Relaxed structures from a DFT study of a vacancy of Zr next to interstitial H in HfZrO4 (Pc)

They can include metastable forms and reference structures, such as a clean host or a free molecule. Learned potentials proposed many of the starting structures, and made any amorphous part.

A periodic cell (HHf24O96Zr23, charge -1), relaxed in HSE06:
144
Lattice="-5.2703 -10.0914 5.0721 -5.2277 5.0457 -10.1443 5.2845 -5.0457 -10.1443" pbc="T T T"
Zr -0.135 -1.205 -17.732
O -1.356 -4.867 -16.553
O -1.367 0.185 -16.471
O -0.68 -2.196 -15.934
Hf -2.363 -6.14 -15.247
Hf -2.393 -1.188 -15.197
Hf 0.205 -3.919 -15.146
O -1.347 -4.716 -14.072
O -3.778 -0.172 -13.956
O -3.821 -5.307 -13.933
O -1.142 0.197 -13.95
O -1.633 -7.44 -13.598
O -4.416 -7.902 -13.404
O -4.512 -2.897 -13.428
O 0.721 -2.831 -13.407
O -1.918 -2.12 -13.357
Zr -5.373 -6.223 -12.681
Zr -2.685 -3.92 -12.687
Zr 2.462 -3.918 -12.65
Zr -0.126 -1.182 -12.653
Zr -2.744 1.173 -12.687
Zr -2.759 -8.982 -12.647
O -4.001 -10.268 -11.403
O -1.356 -9.901 -11.371
H -0.12 -6.701 -11.356
O -4.015 -5.224 -11.396
O 3.93 -4.845 -11.405
O -4.007 -0.18 -11.422
O -1.389 0.204 -11.398
O 1.349 -5.203 -11.349
O -1.442 -4.779 -11.3
O -3.269 -7.88 -10.898
O -5.927 -7.236 -10.863
O -3.352 -2.822 -10.863
O 1.904 -2.803 -10.876
O -5.956 -2.205 -10.89
O -3.34 2.192 -10.894
O -0.684 -2.169 -10.843
O -0.634 -7.18 -10.684
Hf 2.799 -6.176 -10.179
Hf 0.195 -3.93 -10.189
Hf -2.418 -1.19 -10.15
Hf -5.043 1.177 -10.155
Hf -2.43 -11.307 -10.105
Hf 0.228 -8.985 -10.093
Hf -5.034 -8.908 -10.138
Hf -2.437 -6.153 -10.131
Hf -5.04 -3.859 -10.14
O -3.784 -10.251 -8.871
O -3.795 -5.204 -8.852
O -6.411 -4.875 -8.868
O 4.07 -4.858 -8.877
O -3.804 -0.168 -8.906
O -6.445 0.185 -8.922
O -1.161 0.176 -8.868
O -1.164 -9.933 -8.845
O 1.431 -5.249 -8.847
O -1.176 -4.851 -8.816
O -4.523 -7.895 -8.352
O -7.168 -2.194 -8.412
O -4.544 2.186 -8.375
O -1.895 -12.299 -8.338
O 0.708 -7.944 -8.299
O -7.164 -7.226 -8.337
O -1.913 -7.221 -8.324
O 3.34 -7.215 -8.346
O -4.533 -2.866 -8.342
O 0.732 -2.865 -8.342
O -1.93 -2.164 -8.311
Zr -5.399 -1.16 -7.657
Zr -0.145 -11.303 -7.571
Zr -2.757 -8.893 -7.584
Zr 2.491 -8.889 -7.613
Zr -5.386 -6.23 -7.598
Zr -0.155 -6.236 -7.588
Zr 2.474 -3.872 -7.602
Zr -8.017 -3.833 -7.592
Zr -2.781 -3.843 -7.559
Zr -0.141 -1.204 -7.605
Zr -2.782 1.173 -7.593
O -4.045 -0.193 -6.372
O 1.246 -10.265 -6.33
O -4.03 -10.241 -6.324
O -1.4 -9.911 -6.315
O -9.274 -5.244 -6.325
O -4.049 -5.238 -6.299
O 1.221 -5.225 -6.324
O -6.671 -4.866 -6.321
O -1.424 -4.861 -6.291
O -1.399 0.198 -6.326
O -6.056 -2.209 -5.972
O -0.71 -12.272 -5.765
O -3.341 -7.871 -5.79
O 1.914 -7.892 -5.797
O -5.98 -7.245 -5.81
O -0.735 -7.227 -5.759
O 1.925 -2.852 -5.791
O -8.62 -2.834 -5.821
O -0.729 -2.209 -5.807
O -3.352 2.223 -5.844
O -3.424 -2.835 -5.746
Hf 0.209 -13.958 -5.066
Hf -2.456 -11.269 -5.056
Hf -5.075 -8.911 -5.067
Hf 0.187 -8.916 -5.07
Hf -7.706 -6.249 -5.063
Hf 0.184 -3.871 -5.072
Hf -5.203 -3.828 -5.107
Hf -2.475 -1.152 -5.076
Hf -2.475 -6.182 -5.027
O -3.691 -0.012 -3.926
O -3.817 -10.25 -3.794
O -1.198 -9.889 -3.79
O -9.09 -5.249 -3.797
O -6.47 -4.964 -3.809
O -3.831 -4.963 -3.759
O -1.154 -4.88 -3.783
O -1.129 0.118 -3.802
O -5.483 -2.6 -3.391
O -1.895 -12.276 -3.258
O -4.518 -7.846 -3.307
O -7.173 -7.26 -3.268
O 0.686 -2.864 -3.277
O -2.048 -2.186 -3.265
O -1.95 -7.184 -3.233
Zr -2.771 -8.91 -2.526
Zr -0.104 -6.268 -2.544
Zr -5.414 -6.234 -2.514
Zr -0.138 -1.179 -2.522
Zr -2.658 -3.88 -2.421
O -4.042 -10.285 -1.259
O -1.408 -9.913 -1.258
O -1.371 -4.893 -1.261
O -4.009 -5.26 -1.249
O -0.781 -2.236 -0.785
O -3.36 -7.922 -0.734
O -5.97 -7.24 -0.725
O -3.381 -2.882 -0.723
Hf -2.443 -11.267 0.009
Hf -5.088 -8.941 0.009
Hf -2.456 -6.255 -0.012
O -3.799 -10.258 1.273
O -3.829 -5.239 1.269
O -4.563 -7.916 1.802

A periodic cell (HHf24O96Zr23, charge -3), relaxed in HSE06:
144
Lattice="-5.2703 -10.0914 5.0721 -5.2277 5.0457 -10.1443 5.2845 -5.0457 -10.1443" pbc="T T T"
Zr -0.125 -1.19 -17.733
O -1.336 -4.894 -16.533
O -1.374 0.185 -16.473
O -0.673 -2.195 -15.919
Hf -2.366 -6.212 -15.154
Hf 0.201 -3.928 -15.154
Hf -2.395 -1.195 -15.193
O -1.349 -4.687 -14.061
O -3.787 -0.175 -13.956
O -3.862 -5.287 -13.941
O -1.156 0.196 -13.946
O -1.973 -7.324 -13.522
O -4.592 -7.953 -13.378
O -4.518 -2.886 -13.404
O 0.718 -2.846 -13.402
O -1.924 -2.109 -13.336
Zr -2.741 -8.872 -12.677
Zr -5.385 -6.23 -12.68
Zr -2.698 -3.924 -12.686
Zr 2.478 -3.911 -12.664
Zr -0.128 -1.19 -12.652
Zr -2.744 1.176 -12.683
O -4.025 -10.283 -11.391
O -1.371 -9.9 -11.399
O -4.017 -5.22 -11.417
O 1.398 -5.191 -11.365
O 3.953 -4.834 -11.416
O -4.006 -0.174 -11.42
O -1.385 0.207 -11.392
O -1.433 -4.753 -11.312
O -3.322 -7.886 -10.87
O 1.903 -2.798 -10.886
O -5.952 -2.192 -10.871
O -3.316 2.191 -10.874
O -5.947 -7.228 -10.843
O -3.347 -2.823 -10.841
O -0.676 -2.165 -10.832
O -0.698 -7.231 -10.484
Hf -2.362 -6.2 -10.154
Hf 2.805 -6.188 -10.182
Hf 0.199 -3.962 -10.219
Hf -5.053 1.181 -10.157
Hf -2.433 -11.272 -10.133
Hf -5.041 -8.916 -10.146
Hf 0.208 -8.895 -10.105
Hf -5.033 -3.87 -10.148
Hf -2.415 -1.188 -10.145
O -3.801 -10.262 -8.871
O -1.185 -9.903 -8.853
O 1.421 -5.262 -8.86
O -3.806 -5.222 -8.877
O -6.423 -4.869 -8.881
O 4.05 -4.871 -8.886
O -3.81 -0.172 -8.898
O -6.434 0.18 -8.909
O -1.174 0.177 -8.866
O -1.179 -4.84 -8.829
O -7.158 -2.184 -8.366
O -4.544 2.184 -8.359
O -1.9 -12.274 -8.34
O -4.55 -7.92 -8.325
O -7.169 -7.214 -8.327
O 3.336 -7.221 -8.311
O -4.534 -2.881 -8.326
O 0.716 -2.886 -8.34
O -1.928 -2.161 -8.309
O 0.707 -7.973 -8.228
O -1.985 -7.157 -8.172
Zr -0.142 -11.276 -7.59
Zr -2.771 -8.9 -7.582
Zr 2.5 -8.919 -7.587
Zr -5.384 -6.221 -7.617
Zr -0.156 -6.25 -7.607
Zr -2.763 -3.872 -7.6
Zr 2.467 -3.879 -7.613
Zr -8.021 -3.84 -7.596
Zr -5.393 -1.172 -7.627
Zr -0.136 -1.211 -7.612
Zr -2.78 1.185 -7.594
O -4.021 -0.202 -6.368
O 1.233 -10.269 -6.325
O -4.034 -10.241 -6.323
O -1.402 -9.905 -6.318
O -9.248 -5.248 -6.333
O -4.027 -5.231 -6.328
O 1.228 -5.239 -6.329
O -6.644 -4.855 -6.335
O -1.394 -4.853 -6.306
O -1.393 0.195 -6.329
O -0.712 -12.266 -5.766
O 1.94 -7.917 -5.756
O -5.957 -7.229 -5.8
O -3.335 -2.863 -5.77
O 1.928 -2.863 -5.791
O -8.623 -2.844 -5.833
O -5.961 -2.209 -5.837
O -0.689 -2.193 -5.796
O -3.342 2.216 -5.836
O -3.335 -7.904 -5.742
O -0.69 -7.222 -5.735
Hf 0.199 -13.963 -5.07
Hf -2.459 -11.27 -5.064
Hf -5.082 -8.908 -5.056
Hf 0.197 -8.93 -5.059
Hf -7.692 -6.219 -5.066
Hf -2.434 -6.215 -5.057
Hf -5.09 -3.864 -5.081
Hf 0.189 -3.882 -5.074
Hf -2.445 -1.158 -5.069
O -3.697 -0.042 -3.919
O -3.834 -10.269 -3.798
O -1.217 -9.892 -3.793
O -9.076 -5.225 -3.811
O -3.801 -5.189 -3.801
O -6.428 -4.913 -3.821
O -1.172 -4.87 -3.792
O -1.13 0.147 -3.808
O -7.175 -7.238 -3.272
O 0.714 -2.869 -3.272
O -1.933 -2.172 -3.253
O -1.952 -12.259 -3.248
O -4.552 -7.906 -3.249
O -1.934 -7.209 -3.237
O -4.577 -2.938 -3.221
H -4.975 -2.123 -2.896
Zr -2.783 -8.912 -2.53
Zr -0.131 -6.252 -2.534
Zr -5.403 -6.213 -2.519
Zr -2.757 -3.853 -2.494
Zr -0.128 -1.178 -2.531
O -4.038 -10.285 -1.26
O -1.415 -9.908 -1.257
O -4.014 -5.255 -1.264
O -1.39 -4.867 -1.267
O -3.343 -7.915 -0.716
O -5.971 -7.232 -0.719
O -3.311 -2.904 -0.667
O -0.724 -2.19 -0.741
Hf -2.45 -11.268 0.003
Hf -5.083 -8.92 0.001
Hf -2.459 -6.216 -0.01
O -3.808 -10.26 1.268
O -3.826 -5.25 1.282
O -4.567 -7.914 1.801

A periodic cell (HHf24O96Zr23, charge -1), relaxed in DD-r2SCAN (20.5% exact exchange):
144
Lattice="-5.2573 -10.0683 5.0593 -5.2122 5.0342 -10.1186 5.2723 -5.0342 -10.1186" pbc="T T T"
Zr -0.13 -1.201 -17.683
O -1.342 -4.852 -16.505
O -1.354 0.19 -16.426
O -0.675 -2.186 -15.879
Hf -2.352 -6.127 -15.202
Hf -2.387 -1.182 -15.156
Hf 0.206 -3.913 -15.106
O -1.342 -4.703 -14.033
O -3.812 -5.301 -13.897
O -3.775 -0.178 -13.92
O -1.146 0.204 -13.915
O -1.62 -7.411 -13.543
O -4.41 -7.891 -13.358
O -4.508 -2.902 -13.379
O 0.713 -2.834 -13.362
O -1.92 -2.106 -13.312
Zr -2.676 -3.909 -12.65
Zr -2.736 1.17 -12.653
Zr -2.747 -8.96 -12.614
Zr -5.357 -6.207 -12.645
Zr 2.456 -3.912 -12.617
Zr -0.123 -1.178 -12.62
O -3.982 -10.247 -11.369
O -3.999 -5.214 -11.363
O 3.926 -4.83 -11.371
O -3.989 -0.183 -11.39
O -1.377 0.207 -11.366
O -1.344 -9.874 -11.34
H -0.124 -6.689 -11.326
O 1.348 -5.197 -11.32
O -1.43 -4.77 -11.271
O -3.258 -7.864 -10.856
O -3.328 2.183 -10.851
O -5.909 -7.215 -10.819
O -3.339 -2.819 -10.819
O 1.903 -2.803 -10.831
O -5.937 -2.194 -10.846
O -0.679 -2.162 -10.801
O -0.628 -7.158 -10.644
Hf 0.194 -3.924 -10.162
Hf -2.425 -11.279 -10.077
Hf 0.225 -8.965 -10.064
Hf -5.022 -8.89 -10.109
Hf 2.792 -6.161 -10.149
Hf -2.431 -6.137 -10.104
Hf -5.029 -3.852 -10.111
Hf -2.412 -1.184 -10.122
Hf -5.031 1.173 -10.127
O 4.053 -4.839 -8.853
O -3.802 -0.175 -8.885
O -6.437 0.194 -8.899
O -3.783 -10.235 -8.848
O -1.171 -9.902 -8.822
O -3.793 -5.2 -8.829
O 1.42 -5.244 -8.825
O -6.403 -4.855 -8.844
O -1.181 -4.832 -8.794
O -1.166 0.185 -8.846
O -7.158 -2.176 -8.377
O -1.897 -12.26 -8.304
O -4.518 -7.888 -8.318
O 0.698 -7.935 -8.264
O -7.152 -7.198 -8.303
O -1.914 -7.195 -8.293
O 3.324 -7.188 -8.31
O -4.529 -2.87 -8.308
O 0.722 -2.869 -8.307
O -1.933 -2.148 -8.277
O -4.539 2.171 -8.343
Zr -2.749 -8.875 -7.564
Zr 2.485 -8.871 -7.59
Zr -5.372 -6.214 -7.575
Zr -0.153 -6.22 -7.566
Zr 2.468 -3.864 -7.581
Zr -7.994 -3.826 -7.57
Zr -5.384 -1.157 -7.637
Zr -0.14 -1.199 -7.582
Zr -2.774 1.169 -7.573
Zr -0.144 -11.274 -7.549
Zr -2.772 -3.835 -7.538
O -4.026 -0.198 -6.354
O -4.011 -10.222 -6.304
O 1.252 -10.245 -6.309
O -1.388 -9.884 -6.296
O -9.243 -5.234 -6.305
O -4.032 -5.226 -6.278
O 1.225 -5.217 -6.304
O -6.647 -4.854 -6.301
O -1.413 -4.848 -6.272
O -1.388 0.202 -6.306
O -6.035 -2.202 -5.944
O -3.329 -7.857 -5.76
O 1.911 -7.877 -5.767
O -5.962 -7.225 -5.78
O -8.591 -2.831 -5.787
O 1.922 -2.848 -5.761
O -0.724 -2.2 -5.777
O -3.342 2.214 -5.816
O -0.704 -12.24 -5.734
O -0.731 -7.207 -5.727
O -3.41 -2.832 -5.716
Hf 0.208 -13.928 -5.05
Hf -5.063 -8.893 -5.052
Hf 0.187 -8.898 -5.053
Hf 0.183 -3.863 -5.056
Hf -5.187 -3.819 -5.088
Hf -2.47 -1.147 -5.06
Hf -2.45 -11.242 -5.041
Hf -7.687 -6.231 -5.049
Hf -2.469 -6.165 -5.011
O -3.69 -0.019 -3.914
O -3.816 -10.235 -3.783
O -1.203 -9.86 -3.78
O -9.073 -5.242 -3.786
O -6.46 -4.943 -3.799
O -1.162 -4.859 -3.773
O -1.136 0.127 -3.79
O -3.83 -4.96 -3.746
O -5.453 -2.595 -3.365
O -4.515 -7.84 -3.286
O 0.676 -2.867 -3.256
O -1.899 -12.237 -3.236
O -7.162 -7.23 -3.246
O -1.955 -7.156 -3.21
O -2.046 -2.168 -3.243
Zr -2.766 -8.891 -2.517
Zr -0.106 -6.251 -2.536
Zr -5.399 -6.216 -2.506
Zr -0.14 -1.173 -2.515
Zr -2.656 -3.867 -2.413
O -4.026 -10.264 -1.252
O -1.365 -4.878 -1.256
O -1.4 -9.885 -1.25
O -3.995 -5.248 -1.242
O -0.777 -2.226 -0.768
O -3.35 -7.906 -0.717
O -5.952 -7.218 -0.708
O -3.37 -2.878 -0.702
Hf -2.44 -11.238 0.012
Hf -5.077 -8.92 0.013
Hf -2.453 -6.237 -0.009
O -3.799 -10.241 1.271
O -3.831 -5.235 1.267
O -4.56 -7.908 1.812

A periodic cell (HHf24O96Zr23, charge -3), relaxed in DD-r2SCAN (20.5% exact exchange):
144
Lattice="-5.2573 -10.0683 5.0593 -5.2122 5.0342 -10.1186 5.2723 -5.0342 -10.1186" pbc="T T T"
Zr -0.118 -1.186 -17.692
O -1.319 -4.879 -16.492
O -1.357 0.189 -16.435
O -0.664 -2.185 -15.869
O -3.271 -2.87 -15.848
Hf -2.386 -1.19 -15.16
Hf -2.355 -6.197 -15.116
Hf 0.205 -3.922 -15.12
O -1.345 -4.67 -14.031
O -3.856 -5.279 -13.912
O -3.784 -0.182 -13.928
O -1.159 0.202 -13.918
O -1.97 -7.286 -13.47
O -4.513 -2.891 -13.361
O 0.712 -2.85 -13.361
O -4.582 -7.946 -13.334
O -1.925 -2.095 -13.296
Zr -5.367 -6.215 -12.651
Zr -2.688 -3.915 -12.657
Zr -2.733 1.171 -12.655
Zr -2.728 -8.851 -12.648
Zr 2.474 -3.907 -12.637
Zr -0.124 -1.187 -12.625
O -4.001 -10.261 -11.365
O -1.354 -9.867 -11.37
O -3.998 -5.213 -11.39
O 3.95 -4.821 -11.39
O -3.984 -0.179 -11.394
O -1.37 0.209 -11.367
O 1.398 -5.189 -11.343
O -1.42 -4.746 -11.291
O -3.303 -7.873 -10.828
O -5.924 -7.207 -10.804
O -3.333 -2.823 -10.802
O 1.905 -2.802 -10.846
O -5.931 -2.183 -10.834
O -0.669 -2.159 -10.795
O -3.301 2.181 -10.836
O -0.679 -7.197 -10.423
Hf 2.799 -6.175 -10.159
Hf 0.2 -3.958 -10.199
Hf -2.424 -11.244 -10.11
Hf -5.026 -8.898 -10.124
Hf 0.209 -8.876 -10.081
Hf -2.357 -6.181 -10.131
Hf -5.021 -3.865 -10.126
Hf -2.407 -1.183 -10.124
Hf -5.038 1.175 -10.135
O -3.798 -10.247 -8.854
O -3.803 -5.218 -8.862
O -6.413 -4.851 -8.863
O 4.033 -4.853 -8.87
O -3.806 -0.18 -8.883
O -6.424 0.187 -8.892
O -1.178 0.185 -8.85
O -1.189 -9.873 -8.836
O 1.412 -5.257 -8.846
O -1.184 -4.819 -8.814
O -1.9 -12.237 -8.313
O -4.546 -7.914 -8.295
O -7.156 -7.187 -8.298
O 3.321 -7.193 -8.281
O -4.529 -2.886 -8.297
O 0.708 -2.89 -8.311
O -7.146 -2.168 -8.338
O -1.93 -2.144 -8.28
O -4.537 2.168 -8.332
O 0.699 -7.971 -8.192
O -1.991 -7.127 -8.139
Zr -0.139 -11.249 -7.573
Zr -2.761 -8.881 -7.566
Zr 2.498 -8.901 -7.57
Zr -5.368 -6.206 -7.6
Zr -0.155 -6.236 -7.597
Zr -2.753 -3.865 -7.584
Zr 2.463 -3.873 -7.598
Zr -7.996 -3.834 -7.58
Zr -5.376 -1.169 -7.612
Zr -0.133 -1.208 -7.596
Zr -2.77 1.18 -7.58
O -3.999 -0.207 -6.356
O 1.242 -10.252 -6.311
O -4.013 -10.224 -6.309
O -1.388 -9.879 -6.304
O -9.215 -5.239 -6.32
O -4.007 -5.222 -6.314
O 1.235 -5.233 -6.319
O -6.617 -4.842 -6.32
O -1.38 -4.839 -6.295
O -1.379 0.199 -6.315
O -5.937 -7.208 -5.773
O 1.928 -2.862 -5.766
O -8.593 -2.843 -5.805
O -5.942 -2.201 -5.814
O -0.683 -2.184 -5.772
O -3.329 2.207 -5.812
O -0.705 -12.235 -5.74
O -3.321 -7.892 -5.716
O -0.684 -7.201 -5.71
O -3.321 -2.861 -5.745
Hf 0.199 -13.933 -5.06
Hf -2.452 -11.243 -5.054
Hf 0.198 -8.912 -5.051
Hf -7.672 -6.203 -5.056
Hf -5.075 -3.856 -5.069
Hf 0.189 -3.876 -5.066
Hf -2.438 -1.154 -5.06
Hf -5.068 -8.891 -5.046
Hf -2.427 -6.198 -5.049
O -3.695 -0.053 -3.913
O -3.831 -10.253 -3.794
O -1.221 -9.863 -3.79
O -9.059 -5.221 -3.806
O -3.8 -5.182 -3.797
O -6.42 -4.89 -3.815
O -1.178 -4.85 -3.789
O -1.135 0.154 -3.803
O -7.162 -7.209 -3.255
O 0.705 -2.874 -3.257
O -1.953 -12.221 -3.232
O -4.548 -7.898 -3.233
O -1.938 -7.18 -3.221
O -4.574 -2.933 -3.202
O -1.934 -2.156 -3.236
H -4.948 -2.105 -2.891
Zr -2.774 -8.893 -2.528
Zr -5.387 -6.196 -2.516
Zr -0.13 -6.236 -2.533
Zr -2.749 -3.845 -2.492
Zr -0.127 -1.174 -2.528
O -4.019 -10.265 -1.259
O -1.404 -9.882 -1.256
O -3.994 -5.246 -1.264
O -1.378 -4.852 -1.267
O -3.331 -7.901 -0.704
O -5.951 -7.209 -0.708
O -3.297 -2.904 -0.652
O -0.718 -2.182 -0.73
Hf -2.445 -11.24 0
Hf -5.07 -8.901 -0.002
Hf -2.453 -6.2 -0.014
O -3.806 -10.244 1.259
O -3.825 -5.245 1.271
O -4.562 -7.907 1.806

A periodic cell (HHf24O96Zr23, charge -1), relaxed in r2SCAN:
144
Lattice="-5.2808 -10.1022 5.078 -5.2348 5.0511 -10.1561 5.2962 -5.0511 -10.1561" pbc="T T T"
Zr -0.129 -1.205 -17.751
O -1.35 -4.865 -16.566
O -1.363 0.191 -16.482
O -0.676 -2.196 -15.935
Hf -2.36 -6.144 -15.264
Hf 0.208 -3.927 -15.165
Hf -2.395 -1.187 -15.215
O -1.34 -4.72 -14.084
O -3.787 -0.181 -13.972
O -1.146 0.207 -13.965
O -3.822 -5.323 -13.948
O -1.63 -7.432 -13.596
O -4.43 -7.92 -13.408
O -4.53 -2.914 -13.429
O 0.713 -2.849 -13.411
O -1.931 -2.113 -13.363
Zr -2.757 -8.992 -12.661
Zr -5.379 -6.227 -12.694
Zr -2.686 -3.925 -12.701
Zr 2.469 -3.926 -12.667
Zr -0.122 -1.183 -12.669
Zr -2.746 1.174 -12.702
O -4.002 -10.282 -11.408
O -1.353 -9.907 -11.376
H -0.117 -6.708 -11.36
O -4.018 -5.232 -11.401
O 1.349 -5.218 -11.362
O 3.941 -4.845 -11.41
O -4.009 -0.185 -11.43
O -1.386 0.208 -11.404
O -1.435 -4.789 -11.314
O -3.272 -7.888 -10.893
O -5.935 -7.242 -10.857
O -3.352 -2.828 -10.856
O 1.912 -2.812 -10.869
O -5.963 -2.204 -10.885
O -3.342 2.193 -10.889
O -0.682 -2.174 -10.84
O -0.631 -7.186 -10.683
Hf 2.806 -6.179 -10.189
Hf -5.049 -3.864 -10.151
Hf 0.196 -3.938 -10.202
Hf -2.42 -1.189 -10.162
Hf -5.051 1.178 -10.168
Hf -2.434 -11.317 -10.117
Hf 0.227 -8.998 -10.103
Hf -5.042 -8.919 -10.149
Hf -2.441 -6.158 -10.143
O -3.795 -10.272 -8.88
O -1.171 -9.933 -8.853
O 1.431 -5.263 -8.859
O -3.804 -5.22 -8.861
O -6.426 -4.868 -8.876
O 4.077 -4.852 -8.885
O -3.813 -0.178 -8.918
O -6.462 0.199 -8.934
O -1.165 0.188 -8.877
O -1.181 -4.845 -8.828
O -7.194 -2.18 -8.41
O -4.564 2.176 -8.374
O -1.911 -12.3 -8.335
O 0.698 -7.964 -8.295
O -4.542 -7.917 -8.349
O -7.187 -7.22 -8.334
O -1.927 -7.217 -8.324
O 3.334 -7.208 -8.342
O -4.553 -2.881 -8.341
O 0.722 -2.88 -8.339
O -1.945 -2.153 -8.309
Zr -5.407 -1.159 -7.671
Zr -0.143 -11.313 -7.578
Zr -2.76 -8.905 -7.593
Zr 2.496 -8.9 -7.623
Zr -5.394 -6.234 -7.605
Zr -0.153 -6.241 -7.597
Zr 2.481 -3.877 -7.611
Zr -8.028 -3.837 -7.6
Zr -2.784 -3.848 -7.568
Zr -0.139 -1.204 -7.612
Zr -2.785 1.172 -7.603
O -4.048 -0.199 -6.374
O -4.032 -10.258 -6.324
O 1.254 -10.279 -6.33
O -1.398 -9.918 -6.314
O -9.287 -5.252 -6.326
O -4.054 -5.245 -6.297
O 1.227 -5.234 -6.325
O -6.68 -4.868 -6.32
O -1.423 -4.864 -6.294
O -1.399 0.202 -6.325
O -6.063 -2.21 -5.968
O -0.708 -12.284 -5.752
O -3.344 -7.881 -5.779
O 1.92 -7.901 -5.786
O -5.988 -7.252 -5.799
O 1.93 -2.855 -5.78
O -8.631 -2.837 -5.807
O -0.729 -2.21 -5.796
O -3.356 2.224 -5.835
O -0.735 -7.234 -5.747
O -3.427 -2.84 -5.736
Hf 0.212 -13.975 -5.071
Hf -2.46 -11.281 -5.062
Hf -5.084 -8.923 -5.073
Hf 0.189 -8.926 -5.074
Hf -7.719 -6.252 -5.069
Hf 0.184 -3.876 -5.078
Hf -5.211 -3.829 -5.108
Hf -2.482 -1.152 -5.08
Hf -2.481 -6.185 -5.032
O -3.706 -0.023 -3.928
O -3.827 -10.272 -3.797
O -1.201 -9.89 -3.793
O -9.109 -5.263 -3.8
O -6.484 -4.958 -3.811
O -3.844 -4.979 -3.76
O -1.162 -4.873 -3.788
O -1.138 0.131 -3.803
O -5.463 -2.599 -3.38
O -4.54 -7.87 -3.298
O -7.199 -7.253 -3.258
O 0.676 -2.879 -3.269
O -2.061 -2.172 -3.255
O -1.91 -12.276 -3.248
O -1.969 -7.177 -3.223
Zr -2.776 -8.921 -2.528
Zr -0.106 -6.271 -2.55
Zr -5.422 -6.239 -2.518
Zr -0.138 -1.178 -2.526
Zr -2.67 -3.879 -2.423
O -4.047 -10.299 -1.253
O -1.409 -9.918 -1.251
O -1.373 -4.893 -1.259
O -4.016 -5.266 -1.244
O -0.78 -2.234 -0.767
O -3.365 -7.93 -0.718
O -5.979 -7.245 -0.708
O -3.385 -2.885 -0.701
Hf -2.45 -11.276 0.011
Hf -5.1 -8.951 0.011
Hf -2.463 -6.258 -0.013
O -3.811 -10.278 1.276
O -3.844 -5.254 1.271
O -4.585 -7.938 1.818
